Relaxed structures: NbCo7

In NbCo7, every Co atom was replaced by Ni, Cu or Pt. Each began in the structure of NbCo7, and the atoms and the lattice relaxed within its symmetry.

NbNi7 (Fm-3m), spin-polarized, relaxed in r2SCAN (VASP) (doubtful):
{"group": "Fm-3m", "cell": {"a": 7.133}, "sites": [["Nb", "4a", 0, 0, 0], ["Ni", "4b", 0, 0, 0.5], ["Ni", "24d", 0, 0.25, 0.25]]}

NbPt7 (Fm-3m), relaxed in r2SCAN (VASP):
{"group": "Fm-3m", "cell": {"a": 7.92}, "sites": [["Nb", "4a", 0, 0, 0], ["Pt", "4b", 0, 0, 0.5], ["Pt", "24d", 0, 0.25, 0.25]]}

NbCu7 (Fm-3m), held on the lattice of NbCo7, relaxed in PBEsol (GPAW):
{"group": "Fm-3m", "cell": {"a": 7.096}, "sites": [["Cu", "4b", 0, 0, 0.5], ["Cu", "24d", 0, 0.25, 0.25], ["Nb", "4a", 0, 0, 0]]}

NbCu7 (Fm-3m), held on the lattice of NbCo7, relaxed in r2SCAN (VASP):
{"group": "Fm-3m", "cell": {"a": 7.175}, "sites": [["Cu", "4b", 0, 0, 0.5], ["Cu", "24d", 0, 0.25, 0.25], ["Nb", "4a", 0, 0, 0]]}
